Relaxed structures: Im-3m Ta(110) on P-3m1 Sb2Te(0001)

12 cells of Ta(110) on 6 of Sb2Te(0001), with [1-1-1] along [11-20]; the film is strained by +4.6% and +0.5% in the plane and −2.9% along its normal. The learned potential PET-MAD placed the film on the substrate, for up to three pairs of terminations. DFT then relaxed up to 6 Å on each side of the interface, with the rest of the substrate held and the rest of the film rigid, and the same atoms of each slab alone.

The interface (Sb36Ta60Te18), relaxed in r2SCAN+rVV10:
114
Lattice="-8.6315 0 0 2.1579 -11.2126 0 0 0 40.32" pbc="T T F"
Sb -6.469 -11.21 6.874
Sb -2.154 -11.21 6.874
Sb -4.311 -7.472 6.874
Sb 0.004 -7.472 6.874
Sb -6.469 -3.735 6.874
Sb -2.154 -3.735 6.874
Sb -6.468 -8.713 8.39
Sb -2.152 -8.713 8.39
Sb -4.31 -4.976 8.39
Sb 0.005 -4.976 8.39
Sb -6.468 -1.238 8.39
Sb -2.152 -1.238 8.39
Sb -4.319 -9.97 10.691
Sb -0.004 -9.97 10.691
Sb -6.477 -6.232 10.691
Sb -2.162 -6.232 10.691
Sb -4.319 -2.494 10.691
Sb -0.004 -2.494 10.691
Sb -4.316 -7.475 12.205
Sb 0 -7.475 12.205
Sb -6.474 -3.737 12.205
Sb -2.158 -3.737 12.205
Sb -4.316 0 12.205
Sb 0 0 12.205
Te -6.474 -8.721 14.756
Te -2.158 -8.721 14.756
Te -4.316 -4.983 14.756
Te 0 -4.983 14.756
Te -6.474 -1.246 14.756
Te -2.158 -1.246 14.756
Sb -4.316 -9.967 16.447
Sb 0 -9.967 16.447
Sb -6.474 -6.229 16.447
Sb -2.158 -6.229 16.447
Sb -4.316 -2.492 16.447
Sb 0 -2.492 16.447
Te -4.305 -0.045 18.334
Te -6.462 -11.189 18.422
Te -4.331 -7.514 18.381
Te -0.012 -7.442 18.371
Te -6.456 -3.596 18.428
Te -2.14 -3.622 18.414
Sb -4.306 -5.042 19.823
Sb -0.024 -5.059 19.977
Sb -2.188 -9.345 20.426
Sb -6.686 -9.167 20.515
Sb -0.034 -10.542 22.154
Sb -4.559 -10.28 22.16
Te -2.314 -4.192 22.312
Te -0.327 -7.147 22.372
Te 0.362 -1.932 22.44
Te -4.621 -1.585 22.371
Te -3.904 -7.317 22.513
Te -6.203 -4.82 22.492
Ta -2.034 -6.042 24.434
Ta -0.049 -8.862 24.547
Ta -5.841 -8.811 24.502
Ta -4.015 -3.296 24.456
Ta -6.084 -0.457 24.489
Ta -0.39 -0.311 24.543
Ta -2.929 -8.966 24.579
Ta 0.808 -5.95 24.597
Ta -6.943 -3.186 24.56
Ta -1.15 -3.196 24.597
Ta -3.195 -0.451 24.55
Ta -4.976 -6.036 24.665
Ta -1.995 -10.256 26.816
Ta -4.889 -10.24 26.77
Ta 0.883 -10.225 26.814
Ta -6.841 -7.458 26.793
Ta -3.935 -7.486 26.79
Ta -1.09 -7.42 26.761
Ta -3.075 -4.651 26.753
Ta -5.952 -4.604 26.834
Ta -0.208 -4.614 26.828
Ta -7.942 -1.785 26.786
Ta -5.054 -1.847 26.773
Ta -2.194 -1.813 26.797
Ta -5.87 -8.837 29.046
Ta -2.993 -8.837 29.046
Ta -0.115 -8.837 29.046
Ta -4.971 -6.034 29.046
Ta -2.093 -6.034 29.046
Ta 0.784 -6.034 29.046
Ta -6.949 -3.23 29.046
Ta -4.072 -3.23 29.046
Ta -1.194 -3.23 29.046
Ta -6.05 -0.427 29.046
Ta -3.172 -0.427 29.046
Ta -0.295 -0.427 29.046
Ta -4.876 -10.236 31.352
Ta -1.999 -10.236 31.352
Ta 0.879 -10.236 31.352
Ta -6.854 -7.433 31.352
Ta -3.977 -7.433 31.352
Ta -1.099 -7.433 31.352
Ta -5.955 -4.63 31.352
Ta -3.077 -4.63 31.352
Ta -0.2 -4.63 31.352
Ta -7.933 -1.827 31.352
Ta -5.055 -1.827 31.352
Ta -2.178 -1.827 31.352
Ta -5.859 -8.833 33.481
Ta -2.982 -8.833 33.481
Ta -0.104 -8.833 33.481
Ta -4.96 -6.03 33.481
Ta -2.082 -6.03 33.481
Ta 0.795 -6.03 33.481
Ta -6.938 -3.227 33.481
Ta -4.06 -3.227 33.481
Ta -1.183 -3.227 33.481
Ta -6.038 -0.423 33.481
Ta -3.161 -0.423 33.481
Ta -0.284 -0.423 33.481

The strained slab of Im-3m Ta(110) alone (Ta60), relaxed in r2SCAN+rVV10:
60
Lattice="-8.6315 0 0 2.1579 -11.2126 0 0 0 22.4" pbc="T T F"
Ta -5.854 -8.812 6.756
Ta -2.977 -8.811 6.756
Ta -0.1 -8.812 6.756
Ta -4.955 -6.009 6.756
Ta -2.078 -6.008 6.756
Ta 0.799 -6.009 6.756
Ta -6.933 -3.205 6.756
Ta -4.056 -3.207 6.756
Ta -1.179 -3.205 6.756
Ta -6.034 -0.401 6.756
Ta -3.157 -0.403 6.756
Ta -0.279 -0.402 6.756
Ta -4.866 -10.214 8.919
Ta -1.988 -10.214 8.918
Ta 0.889 -10.214 8.918
Ta -6.844 -7.411 8.918
Ta -3.966 -7.411 8.918
Ta -1.089 -7.411 8.918
Ta -5.944 -4.607 8.918
Ta -3.067 -4.607 8.919
Ta -0.19 -4.607 8.918
Ta -7.923 -1.804 8.918
Ta -5.045 -1.804 8.918
Ta -2.168 -1.804 8.918
Ta -5.855 -8.813 11.2
Ta -2.978 -8.813 11.2
Ta -0.101 -8.813 11.2
Ta -4.956 -6.01 11.2
Ta -2.079 -6.01 11.2
Ta 0.798 -6.01 11.2
Ta -6.934 -3.207 11.2
Ta -4.057 -3.207 11.2
Ta -1.18 -3.207 11.2
Ta -6.035 -0.403 11.2
Ta -3.158 -0.403 11.2
Ta -0.281 -0.403 11.2
Ta -4.861 -10.212 13.507
Ta -1.984 -10.212 13.507
Ta 0.893 -10.212 13.507
Ta -6.839 -7.409 13.507
Ta -3.962 -7.409 13.507
Ta -1.085 -7.409 13.507
Ta -5.94 -4.606 13.507
Ta -3.063 -4.606 13.507
Ta -0.186 -4.606 13.507
Ta -7.918 -1.803 13.507
Ta -5.041 -1.803 13.507
Ta -2.164 -1.803 13.507
Ta -5.844 -8.809 15.636
Ta -2.967 -8.809 15.636
Ta -0.09 -8.809 15.636
Ta -4.945 -6.006 15.636
Ta -2.068 -6.006 15.636
Ta 0.809 -6.006 15.636
Ta -6.923 -3.203 15.636
Ta -4.046 -3.203 15.636
Ta -1.169 -3.203 15.636
Ta -6.024 -0.399 15.636
Ta -3.147 -0.399 15.636
Ta -0.27 -0.399 15.636

The interface (Sb36Ta60Te18), relaxed in r2SCAN+rVV10:
114
Lattice="-8.6315 0 0 2.1579 -11.2126 0 0 0 40.32" pbc="T T F"
Te -6.473 -8.72 6.951
Te -2.158 -8.72 6.951
Te -4.315 -4.982 6.951
Te 0 -4.982 6.951
Te -6.473 -1.245 6.951
Te -2.158 -1.245 6.951
Sb -4.311 -9.962 8.629
Sb 0.005 -9.962 8.629
Sb -6.469 -6.225 8.629
Sb -2.153 -6.225 8.629
Sb -4.311 -2.487 8.629
Sb 0.005 -2.487 8.629
Te -6.473 -11.211 10.592
Te -2.157 -11.211 10.592
Te -4.315 -7.473 10.592
Te 0.001 -7.473 10.592
Te -6.473 -3.736 10.592
Te -2.157 -3.736 10.592
Sb -6.474 -8.721 12.512
Sb -2.158 -8.721 12.512
Sb -4.316 -4.983 12.512
Sb 0 -4.983 12.512
Sb -6.474 -1.246 12.512
Sb -2.158 -1.246 12.512
Te -4.316 -9.967 14.202
Te 0 -9.967 14.202
Te -6.474 -6.229 14.202
Te -2.158 -6.229 14.202
Te -4.316 -2.492 14.202
Te 0 -2.492 14.202
Sb -4.316 -7.475 16.753
Sb 0 -7.475 16.753
Sb -6.474 -3.737 16.753
Sb -2.158 -3.737 16.753
Sb -4.316 0 16.753
Sb 0 0 16.753
Sb -6.476 -8.713 18.311
Sb -2.164 -8.715 18.318
Sb -4.324 -4.975 18.294
Sb -6.472 -1.257 18.263
Sb 0.07 -5.054 18.369
Sb -2.134 -1.285 18.35
Sb 0.018 -2.572 20.215
Sb -6.457 -6.236 20.331
Sb -2.139 -6.103 20.289
Sb -4.394 -2.534 20.563
Sb -2.134 -3.576 22.025
Sb -4.614 -0.134 22.058
Sb 0.123 -9.73 22.209
Sb -5.173 -9.355 22.22
Sb -0.041 -6.699 22.209
Sb -6.41 -3.922 22.249
Sb -4.122 -6.544 22.424
Sb -8.246 -1.06 22.552
Ta -4.197 -2.38 24.251
Ta -4.093 -10.862 24.417
Ta -2.235 -5.277 24.417
Ta -1.252 -10.851 24.535
Ta 1.605 -10.672 24.549
Ta -3.194 -8.155 24.521
Ta -6.13 -7.902 24.477
Ta 0.58 -5.159 24.505
Ta -1.4 -2.413 24.508
Ta -0.345 -8.043 24.625
Ta -5.184 -5.158 24.564
Ta -7.058 -2.445 24.604
Ta -5.08 -9.393 26.718
Ta -4.172 -6.623 26.725
Ta -3.27 -3.799 26.668
Ta -0.406 -3.793 26.741
Ta -5.237 -1.016 26.694
Ta -2.388 -1.039 26.745
Ta -2.219 -9.43 26.771
Ta 0.675 -9.408 26.793
Ta -7.062 -6.598 26.758
Ta -1.327 -6.576 26.753
Ta -6.141 -3.796 26.785
Ta -8.135 -0.969 26.76
Ta -4.088 -10.808 28.996
Ta -1.211 -10.808 28.996
Ta 1.667 -10.808 28.996
Ta -6.066 -8.005 28.996
Ta -3.189 -8.005 28.996
Ta -0.311 -8.005 28.996
Ta -5.167 -5.202 28.996
Ta -2.289 -5.202 28.996
Ta 0.588 -5.202 28.996
Ta -7.145 -2.399 28.996
Ta -4.267 -2.399 28.996
Ta -1.39 -2.399 28.996
Ta -5.072 -9.405 31.302
Ta -2.195 -9.405 31.302
Ta 0.683 -9.405 31.302
Ta -7.05 -6.601 31.302
Ta -4.173 -6.601 31.302
Ta -1.295 -6.601 31.302
Ta -6.151 -3.798 31.302
Ta -3.274 -3.798 31.302
Ta -0.396 -3.798 31.302
Ta -8.129 -0.995 31.302
Ta -5.252 -0.995 31.302
Ta -2.374 -0.995 31.302
Ta -4.077 -10.804 33.431
Ta -1.2 -10.804 33.431
Ta 1.678 -10.804 33.431
Ta -6.055 -8.001 33.431
Ta -3.178 -8.001 33.431
Ta -0.3 -8.001 33.431
Ta -5.156 -5.198 33.431
Ta -2.278 -5.198 33.431
Ta 0.599 -5.198 33.431
Ta -7.134 -2.395 33.431
Ta -4.256 -2.395 33.431
Ta -1.379 -2.395 33.431
